Relaxed structures from a DFT study of COH adsorbed on Rh(211)

They can include metastable forms and reference structures, such as a clean host or a free molecule. Learned potentials proposed many of the starting structures, and made any amorphous part.

A slab (CHORh72), relaxed in rev-vdW-DF2 with the first 36 atoms held:
75
Lattice="10.4379 0 0 -2.0876 10.227 0 0 0 25" pbc="T T F"
Rh 9.394 0.852 6
Rh 7.307 2.557 6
Rh 5.219 4.261 6
Rh 3.131 5.966 6
Rh 1.044 7.67 6
Rh -1.044 9.375 6
Rh 3.479 0 6.778
Rh 1.392 1.704 6.778
Rh -0.696 3.409 6.778
Rh 7.654 5.114 6.778
Rh 5.567 6.818 6.778
Rh 3.479 8.523 6.778
Rh 5.915 0.852 7.556
Rh 3.827 2.557 7.556
Rh 1.74 4.261 7.556
Rh -0.348 5.966 7.556
Rh 8.002 7.67 7.556
Rh 5.915 9.375 7.556
Rh 0 0 8.334
Rh 8.35 1.704 8.334
Rh 6.263 3.409 8.334
Rh 4.175 5.114 8.334
Rh 2.088 6.818 8.334
Rh 0 8.523 8.334
Rh 2.436 0.852 9.112
Rh 0.348 2.557 9.112
Rh 8.698 4.261 9.112
Rh 6.611 5.966 9.112
Rh 4.523 7.67 9.112
Rh 2.436 9.375 9.112
Rh 6.959 0 9.89
Rh 4.871 1.704 9.89
Rh 2.783 3.409 9.89
Rh 0.696 5.114 9.89
Rh -1.392 6.818 9.89
Rh 6.959 8.523 9.89
Rh 1.037 7.663 10.649
Rh -1.049 9.367 10.649
Rh 9.384 0.838 10.653
Rh 7.298 2.546 10.658
Rh 5.21 4.25 10.658
Rh 3.119 5.953 10.653
Rh 1.368 1.682 11.396
Rh 9.712 3.387 11.402
Rh 7.641 5.097 11.397
Rh 5.551 6.785 11.402
Rh 3.461 8.495 11.396
Rh 1.375 10.206 11.391
Rh 5.913 0.851 12.183
Rh 3.827 2.555 12.183
Rh 1.734 4.257 12.174
Rh -0.355 5.972 12.172
Rh 8.01 7.665 12.173
Rh 5.912 9.369 12.174
Rh 8.364 1.671 13.018
Rh 4.14 5.12 13.018
Rh 2.081 6.817 13.04
Rh -0.001 8.522 13.04
Rh -2.087 10.221 13.04
Rh 6.237 3.377 13.102
Rh 2.415 0.833 13.692
Rh 0.34 2.545 13.7
Rh 4.513 7.66 13.7
Rh 2.421 9.35 13.692
Rh 8.733 4.245 13.792
Rh 6.588 5.997 13.791
Rh 4.798 1.614 14.428
Rh 2.75 3.354 14.417
Rh 0.681 5.075 14.416
Rh -1.375 6.838 14.427
Rh 6.924 8.5 14.416
Rh 4.824 10.183 14.417
C 6.963 4.267 14.713
H 6.105 3.224 16.043
O 6.737 3.99 15.992

A slab (CHORh72), relaxed in rev-vdW-DF2 with the first 36 atoms held:
75
Lattice="10.4379 0 0 -2.0876 10.227 0 0 0 25" pbc="T T F"
Rh 9.394 0.852 6
Rh 7.307 2.557 6
Rh 5.219 4.261 6
Rh 3.131 5.966 6
Rh 1.044 7.67 6
Rh -1.044 9.375 6
Rh 3.479 0 6.778
Rh 1.392 1.704 6.778
Rh -0.696 3.409 6.778
Rh 7.654 5.114 6.778
Rh 5.567 6.818 6.778
Rh 3.479 8.523 6.778
Rh 5.915 0.852 7.556
Rh 3.827 2.557 7.556
Rh 1.74 4.261 7.556
Rh -0.348 5.966 7.556
Rh 8.002 7.67 7.556
Rh 5.915 9.375 7.556
Rh 0 0 8.334
Rh 8.35 1.704 8.334
Rh 6.263 3.409 8.334
Rh 4.175 5.114 8.334
Rh 2.088 6.818 8.334
Rh 0 8.523 8.334
Rh 2.436 0.852 9.112
Rh 0.348 2.557 9.112
Rh 8.698 4.261 9.112
Rh 6.611 5.966 9.112
Rh 4.523 7.67 9.112
Rh 2.436 9.375 9.112
Rh 6.959 0 9.89
Rh 4.871 1.704 9.89
Rh 2.783 3.409 9.89
Rh 0.696 5.114 9.89
Rh -1.392 6.818 9.89
Rh 6.959 8.523 9.89
Rh 9.379 0.835 10.655
Rh 7.292 2.544 10.657
Rh 5.205 4.25 10.655
Rh 3.121 5.953 10.651
Rh 1.033 7.655 10.652
Rh -1.055 9.359 10.656
Rh 1.371 1.676 11.399
Rh 9.718 3.383 11.4
Rh 7.634 5.09 11.395
Rh 5.541 6.786 11.404
Rh 3.454 8.492 11.398
Rh 1.372 10.202 11.392
Rh 5.91 0.853 12.178
Rh 3.821 2.552 12.176
Rh 1.727 4.244 12.152
Rh -0.348 5.959 12.178
Rh 8.004 7.665 12.18
Rh 5.917 9.376 12.171
Rh 0.001 0 13.037
Rh 8.348 1.71 13.039
Rh 6.236 3.417 13.033
Rh 0.01 8.501 13.033
Rh 4.16 5.141 13.128
Rh 2.114 6.823 13.105
Rh 2.417 0.811 13.686
Rh 0.328 2.536 13.693
Rh 8.669 4.242 13.69
Rh 6.623 5.959 13.707
Rh 4.562 7.727 13.699
Rh 2.428 9.386 13.7
Rh 4.816 1.663 14.411
Rh 2.747 3.361 14.431
Rh 0.693 5.08 14.432
Rh 9.018 6.758 14.414
Rh 6.952 8.496 14.417
Rh 4.847 10.217 14.415
C 2.741 5.466 14.662
O 3.13 5.925 15.88
H 4.105 6.068 15.881

A slab (CHORh72), relaxed in rev-vdW-DF2 with the first 36 atoms held:
75
Lattice="10.4379 0 0 -2.0876 10.227 0 0 0 25" pbc="T T F"
Rh 9.394 0.852 6
Rh 7.307 2.557 6
Rh 5.219 4.261 6
Rh 3.131 5.966 6
Rh 1.044 7.67 6
Rh -1.044 9.375 6
Rh 3.479 0 6.778
Rh 1.392 1.704 6.778
Rh -0.696 3.409 6.778
Rh 7.654 5.114 6.778
Rh 5.567 6.818 6.778
Rh 3.479 8.523 6.778
Rh 5.915 0.852 7.556
Rh 3.827 2.557 7.556
Rh 1.74 4.261 7.556
Rh -0.348 5.966 7.556
Rh 8.002 7.67 7.556
Rh 5.915 9.375 7.556
Rh 0 0 8.334
Rh 8.35 1.704 8.334
Rh 6.263 3.409 8.334
Rh 4.175 5.114 8.334
Rh 2.088 6.818 8.334
Rh 0 8.523 8.334
Rh 2.436 0.852 9.112
Rh 0.348 2.557 9.112
Rh 8.698 4.261 9.112
Rh 6.611 5.966 9.112
Rh 4.523 7.67 9.112
Rh 2.436 9.375 9.112
Rh 6.959 0 9.89
Rh 4.871 1.704 9.89
Rh 2.783 3.409 9.89
Rh 0.696 5.114 9.89
Rh -1.392 6.818 9.89
Rh 6.959 8.523 9.89
Rh 9.384 0.838 10.658
Rh 7.294 2.544 10.655
Rh 5.211 4.251 10.653
Rh 3.122 5.951 10.656
Rh 1.032 7.656 10.658
Rh -1.052 9.364 10.66
Rh 1.377 1.686 11.406
Rh 9.723 3.382 11.393
Rh 7.639 5.094 11.393
Rh 5.552 6.798 11.394
Rh 3.458 8.497 11.393
Rh 1.378 10.208 11.404
Rh 5.9 0.849 12.174
Rh 3.83 2.561 12.186
Rh 1.739 4.247 12.173
Rh -0.35 5.962 12.177
Rh 8.002 7.669 12.177
Rh 5.913 9.372 12.176
Rh 10.435 0 13.049
Rh 8.337 1.7 13.033
Rh 6.258 3.416 13.028
Rh 4.183 5.11 13.027
Rh 2.087 6.803 13.034
Rh 0.002 8.519 13.053
Rh 0.299 2.556 13.687
Rh 8.686 4.256 13.694
Rh 6.608 5.961 13.7
Rh 4.521 7.657 13.693
Rh 2.445 9.323 13.687
Rh 2.393 0.799 13.762
Rh 0.657 5.071 14.415
Rh 9.01 6.774 14.416
Rh 6.924 8.478 14.415
Rh 4.837 10.176 14.414
Rh 4.905 1.655 14.485
Rh 2.729 3.427 14.49
C 3.122 1.703 15.373
O 2.896 1.41 16.66
H 2.696 0.455 16.76

A slab (CHORh72), relaxed in rev-vdW-DF2 with the first 36 atoms held:
75
Lattice="10.4379 0 0 -2.0876 10.227 0 0 0 25" pbc="T T F"
Rh 9.394 0.852 6
Rh 7.307 2.557 6
Rh 5.219 4.261 6
Rh 3.131 5.966 6
Rh 1.044 7.67 6
Rh -1.044 9.375 6
Rh 3.479 0 6.778
Rh 1.392 1.704 6.778
Rh -0.696 3.409 6.778
Rh 7.654 5.114 6.778
Rh 5.567 6.818 6.778
Rh 3.479 8.523 6.778
Rh 5.915 0.852 7.556
Rh 3.827 2.557 7.556
Rh 1.74 4.261 7.556
Rh -0.348 5.966 7.556
Rh 8.002 7.67 7.556
Rh 5.915 9.375 7.556
Rh 0 0 8.334
Rh 8.35 1.704 8.334
Rh 6.263 3.409 8.334
Rh 4.175 5.114 8.334
Rh 2.088 6.818 8.334
Rh 0 8.523 8.334
Rh 2.436 0.852 9.112
Rh 0.348 2.557 9.112
Rh 8.698 4.261 9.112
Rh 6.611 5.966 9.112
Rh 4.523 7.67 9.112
Rh 2.436 9.375 9.112
Rh 6.959 0 9.89
Rh 4.871 1.704 9.89
Rh 2.783 3.409 9.89
Rh 0.696 5.114 9.89
Rh -1.392 6.818 9.89
Rh 6.959 8.523 9.89
Rh 5.212 4.25 10.649
Rh -1.053 9.366 10.649
Rh 9.377 0.839 10.659
Rh 7.297 2.537 10.659
Rh 3.117 5.95 10.656
Rh 1.032 7.653 10.656
Rh 1.371 1.681 11.392
Rh 9.71 3.37 11.412
Rh 7.635 5.088 11.392
Rh 5.549 6.796 11.397
Rh 3.457 8.496 11.405
Rh 1.374 10.205 11.397
Rh 5.903 0.848 12.175
Rh 3.831 2.56 12.173
Rh 1.736 4.26 12.177
Rh -0.348 5.962 12.177
Rh 8.005 7.675 12.173
Rh 5.913 9.362 12.175
Rh 0.013 0.003 13.028
Rh 6.263 3.422 13.028
Rh 4.18 5.095 13.028
Rh 2.09 6.821 13.038
Rh -0.019 8.523 13.028
Rh 8.376 1.736 13.192
Rh 2.439 0.843 13.696
Rh 0.388 2.569 13.707
Rh 8.702 4.304 13.707
Rh 6.601 5.967 13.696
Rh 4.512 7.633 13.699
Rh 2.402 9.356 13.7
Rh 4.825 1.669 14.415
Rh 2.766 3.372 14.417
Rh 0.676 5.089 14.424
Rh 9.014 6.794 14.417
Rh 6.933 8.471 14.415
Rh 4.815 10.158 14.456
C 8.045 1.346 15.033
H 9.054 2.602 16.003
O 8.436 1.838 16.169

A slab (CHORh72), relaxed in rev-vdW-DF2 with the first 36 atoms held:
75
Lattice="10.4379 0 0 -2.0876 10.227 0 0 0 25" pbc="T T F"
Rh 9.394 0.852 6
Rh 7.307 2.557 6
Rh 5.219 4.261 6
Rh 3.131 5.966 6
Rh 1.044 7.67 6
Rh -1.044 9.375 6
Rh 3.479 0 6.778
Rh 1.392 1.704 6.778
Rh -0.696 3.409 6.778
Rh 7.654 5.114 6.778
Rh 5.567 6.818 6.778
Rh 3.479 8.523 6.778
Rh 5.915 0.852 7.556
Rh 3.827 2.557 7.556
Rh 1.74 4.261 7.556
Rh -0.348 5.966 7.556
Rh 8.002 7.67 7.556
Rh 5.915 9.375 7.556
Rh 0 0 8.334
Rh 8.35 1.704 8.334
Rh 6.263 3.409 8.334
Rh 4.175 5.114 8.334
Rh 2.088 6.818 8.334
Rh 0 8.523 8.334
Rh 2.436 0.852 9.112
Rh 0.348 2.557 9.112
Rh 8.698 4.261 9.112
Rh 6.611 5.966 9.112
Rh 4.523 7.67 9.112
Rh 2.436 9.375 9.112
Rh 6.959 0 9.89
Rh 4.871 1.704 9.89
Rh 2.783 3.409 9.89
Rh 0.696 5.114 9.89
Rh -1.392 6.818 9.89
Rh 6.959 8.523 9.89
Rh 1.038 7.664 10.649
Rh -1.049 9.367 10.649
Rh 9.384 0.838 10.653
Rh 7.297 2.545 10.66
Rh 5.209 4.25 10.66
Rh 3.119 5.953 10.653
Rh 1.369 1.682 11.396
Rh 9.712 3.387 11.402
Rh 7.641 5.097 11.396
Rh 5.552 6.784 11.402
Rh 3.462 8.495 11.396
Rh 1.375 10.206 11.39
Rh 5.911 0.852 12.184
Rh 3.828 2.553 12.184
Rh 1.734 4.258 12.173
Rh -0.354 5.973 12.172
Rh 8.011 7.665 12.172
Rh 5.912 9.369 12.173
Rh 8.365 1.671 13.019
Rh 4.14 5.121 13.019
Rh 2.082 6.819 13.041
Rh 0.001 8.523 13.04
Rh -2.085 10.221 13.041
Rh 6.237 3.378 13.107
Rh 2.421 0.835 13.692
Rh 0.339 2.546 13.701
Rh 4.514 7.659 13.701
Rh 2.422 9.357 13.691
Rh 8.731 4.247 13.793
Rh 6.59 5.995 13.793
Rh 4.802 1.62 14.439
Rh 2.743 3.359 14.415
Rh 0.678 5.076 14.415
Rh -1.374 6.839 14.427
Rh 6.925 8.498 14.415
Rh 4.83 10.177 14.415
C 6.96 4.261 14.712
O 6.705 3.951 15.989
H 7.214 4.545 16.581
